Relaxed structures: Fm-3m Ag(111) on Pnma SrTa2O6(100)

12 cells of Ag(111) on 2 of SrTa2O6(100), with [10-1] along [001]; the film is strained by +1.6% and −2.9% in the plane and +0.6% along its normal. The learned potential PET-MAD placed the film on the substrate, for up to three pairs of terminations. DFT then relaxed up to 6 Å on each side of the interface, with the rest of the substrate held and the rest of the film rigid, and the same atoms of each slab alone.

The interface (Ag60O96Sr16Ta32), relaxed in r2SCAN+rVV10:
204
Lattice="5.6083 0 0 0 15.2439 0 0 0 48" pbc="T T F"
O 3.246 0.171 7.333
O 3.256 3.652 7.337
O 3.246 7.793 7.333
O 3.256 11.274 7.337
Sr 4.843 1.908 7.726
Sr 4.843 9.53 7.726
O 1.987 5.719 8.781
O 1.987 13.341 8.781
Ta 2.438 3.85 8.926
Ta 2.435 7.589 8.925
Ta 2.438 11.472 8.926
Ta 2.435 15.211 8.925
O 0.524 0.361 9.306
O 2.75 1.909 9.29
O 0.526 3.454 9.305
O 0.524 7.983 9.306
O 2.75 9.531 9.29
O 0.526 11.076 9.305
O 3.594 4.256 10.399
O 3.592 7.184 10.398
O 3.594 11.878 10.399
O 3.592 14.806 10.398
Ta 5.375 0.01 11.063
Ta 5.375 3.795 11.063
O 0.252 5.718 11.056
Ta 5.375 7.631 11.063
Ta 5.375 11.416 11.063
O 0.252 13.34 11.056
O 4.867 1.907 11.234
O 4.867 9.529 11.234
Sr 2.585 5.718 12.264
Sr 2.585 13.34 12.264
O 1.221 0.266 12.362
O 1.223 3.549 12.361
O 1.221 7.888 12.362
O 1.223 11.17 12.361
O 4.384 4.075 12.899
O 4.384 7.357 12.899
O 4.384 11.697 12.899
O 4.384 14.98 12.899
Sr 3.018 1.905 13.069
Sr 3.018 9.527 13.069
O 0.789 5.716 14.062
O 0.789 13.338 14.062
O 5.426 1.905 14.25
Ta 0.212 3.841 14.201
Ta 0.212 7.592 14.201
O 5.426 9.527 14.25
Ta 0.212 11.463 14.201
Ta 0.212 15.214 14.201
O 2.023 0.383 14.974
O 2.023 3.428 14.974
O 2.023 8.005 14.974
O 2.023 11.05 14.974
O 4.827 4.194 15.794
O 4.827 7.239 15.794
O 4.827 11.816 15.794
O 4.827 14.861 15.794
O 2.621 5.716 16.519
O 2.621 13.338 16.519
Ta 3.016 0.03 16.567
Ta 3.016 3.781 16.567
Ta 3.016 7.652 16.567
Ta 3.016 11.403 16.567
O 3.594 1.905 16.706
O 3.594 9.527 16.706
Sr 0.214 5.716 17.7
Sr 0.214 13.338 17.7
O 1.58 0.264 17.87
O 1.58 3.547 17.87
O 1.58 7.886 17.87
O 1.58 11.169 17.87
O 4.028 4.075 18.401
O 4.028 7.357 18.401
O 4.028 11.697 18.401
O 4.028 14.98 18.401
Sr 5.394 1.905 18.571
Sr 5.394 9.527 18.571
O 2.015 5.716 19.565
O 2.015 13.338 19.565
Ta 2.592 3.841 19.703
Ta 2.592 7.592 19.703
Ta 2.592 11.463 19.703
Ta 2.592 15.214 19.703
O 2.987 1.905 19.752
O 2.987 9.527 19.752
O 0.781 0.383 20.477
O 0.781 3.428 20.477
O 0.781 8.005 20.477
O 0.781 11.05 20.477
O 3.586 4.194 21.297
O 3.586 7.239 21.297
O 3.586 11.816 21.297
O 3.586 14.861 21.297
O 0.183 5.716 22.021
O 0.183 13.338 22.021
Ta 5.396 0.03 22.07
Ta 5.396 3.781 22.07
Ta 5.396 7.652 22.07
Ta 5.396 11.403 22.07
O 4.819 1.905 22.209
O 4.819 9.527 22.209
Sr 2.59 5.716 23.203
Sr 2.59 13.338 23.203
O 1.224 0.264 23.372
O 1.224 3.547 23.372
O 1.224 7.886 23.372
O 1.224 11.169 23.372
O 4.386 4.087 23.918
O 4.386 7.346 23.918
O 4.382 11.709 23.912
O 4.382 14.968 23.912
Sr 3.014 1.902 24.011
Sr 3.014 9.532 24.011
O 0.797 5.717 25.096
O 0.794 13.338 25.097
O 5.413 1.906 25.212
Ta 0.205 3.834 25.215
Ta 0.205 7.602 25.215
O 5.413 9.527 25.212
Ta 0.193 11.46 25.218
Ta 0.193 15.22 25.218
O 2.049 0.393 25.925
O 2.056 3.4 25.919
O 2.056 8.033 25.919
O 2.05 11.039 25.924
O 4.968 4.131 26.882
O 4.967 7.302 26.882
O 4.931 11.76 26.861
O 4.931 14.916 26.861
Ta 3.009 0.103 27.503
Ta 3.047 3.71 27.478
O 2.914 5.716 27.451
Ta 3.047 7.723 27.477
Ta 3.008 11.329 27.503
O 2.913 13.338 27.545
O 3.67 1.898 27.731
O 3.67 9.534 27.731
Sr 0.518 5.717 28.478
Sr 0.468 13.338 28.468
O 1.787 0.144 28.844
O 1.783 11.287 28.84
O 1.881 3.7 28.866
O 1.881 7.733 28.866
Ag 1.104 0.608 31.132
Ag 2.494 3.176 31.135
Ag 2.49 8.22 31.142
Ag 1.099 10.789 31.119
Ag 3.93 0.615 31.189
Ag 5.281 3.179 31.194
Ag 3.92 5.694 31.226
Ag 5.279 8.236 31.206
Ag 3.927 10.797 31.179
Ag 2.519 13.315 31.289
Ag 5.268 13.325 31.403
Ag 1.085 5.705 31.472
Ag 1.101 2.26 33.526
Ag 3.882 2.262 33.547
Ag 2.501 9.88 33.518
Ag 2.51 4.781 33.629
Ag 1.099 7.397 33.636
Ag 3.887 7.351 33.574
Ag 5.315 9.899 33.55
Ag 1.108 12.408 33.613
Ag 2.496 14.979 33.58
Ag 5.314 15.007 33.616
Ag 5.288 4.777 33.659
Ag 3.888 12.405 33.655
Ag 2.498 1.367 35.956
Ag 5.302 1.367 35.956
Ag 1.095 3.908 35.956
Ag 3.9 3.908 35.956
Ag 2.498 6.448 35.956
Ag 5.302 6.448 35.956
Ag 1.095 8.989 35.956
Ag 3.9 8.989 35.956
Ag 2.498 11.53 35.956
Ag 5.302 11.53 35.956
Ag 1.095 14.07 35.956
Ag 3.9 14.07 35.956
Ag 1.096 0.472 38.313
Ag 3.9 0.472 38.313
Ag 2.498 3.012 38.313
Ag 5.302 3.012 38.313
Ag 1.096 5.553 38.313
Ag 3.9 5.553 38.313
Ag 2.498 8.094 38.313
Ag 5.302 8.094 38.313
Ag 1.096 10.634 38.313
Ag 3.9 10.634 38.313
Ag 2.498 13.175 38.313
Ag 5.302 13.175 38.313
Ag 1.096 2.123 40.691
Ag 3.9 2.123 40.691
Ag 2.498 4.663 40.691
Ag 5.302 4.663 40.691
Ag 1.096 7.204 40.691
Ag 3.9 7.204 40.691
Ag 2.498 9.744 40.691
Ag 5.302 9.744 40.691
Ag 1.096 12.285 40.691
Ag 3.9 12.285 40.691
Ag 2.498 14.826 40.691
Ag 5.302 14.826 40.691

The strained slab of Fm-3m Ag(111) alone (Ag60), relaxed in r2SCAN+rVV10:
60
Lattice="5.6083 0 0 0 15.2439 0 0 0 23.04" pbc="T T F"
Ag 1.089 0.609 6.785
Ag 3.894 0.609 6.787
Ag 2.491 3.149 6.786
Ag 5.295 3.149 6.785
Ag 1.089 5.69 6.785
Ag 3.892 5.691 6.786
Ag 2.49 8.23 6.786
Ag 5.294 8.23 6.784
Ag 1.088 10.772 6.785
Ag 3.893 10.771 6.787
Ag 2.491 13.312 6.785
Ag 5.295 13.311 6.785
Ag 1.093 2.256 9.162
Ag 3.897 2.256 9.163
Ag 2.495 4.796 9.163
Ag 5.299 4.796 9.161
Ag 1.093 7.338 9.162
Ag 3.897 7.336 9.162
Ag 2.495 9.877 9.163
Ag 5.3 9.877 9.163
Ag 1.094 12.419 9.161
Ag 3.897 12.418 9.162
Ag 2.495 14.959 9.162
Ag 5.3 14.959 9.162
Ag 2.496 1.357 11.521
Ag 5.3 1.357 11.521
Ag 1.094 3.897 11.521
Ag 3.898 3.897 11.521
Ag 2.496 6.438 11.521
Ag 5.3 6.438 11.521
Ag 1.094 8.978 11.521
Ag 3.898 8.978 11.521
Ag 2.496 11.519 11.521
Ag 5.3 11.519 11.521
Ag 1.094 14.06 11.521
Ag 3.898 14.06 11.521
Ag 1.094 0.461 13.877
Ag 3.898 0.461 13.877
Ag 2.496 3.002 13.877
Ag 5.301 3.002 13.877
Ag 1.094 5.543 13.877
Ag 3.898 5.543 13.877
Ag 2.496 8.083 13.877
Ag 5.301 8.083 13.877
Ag 1.094 10.624 13.877
Ag 3.898 10.624 13.877
Ag 2.496 13.164 13.877
Ag 5.301 13.164 13.877
Ag 1.094 2.112 16.256
Ag 3.898 2.112 16.256
Ag 2.496 4.652 16.256
Ag 5.3 4.652 16.256
Ag 1.094 7.193 16.256
Ag 3.898 7.193 16.256
Ag 2.496 9.734 16.256
Ag 5.3 9.734 16.256
Ag 1.094 12.274 16.256
Ag 3.898 12.274 16.256
Ag 2.496 14.815 16.256
Ag 5.3 14.815 16.256
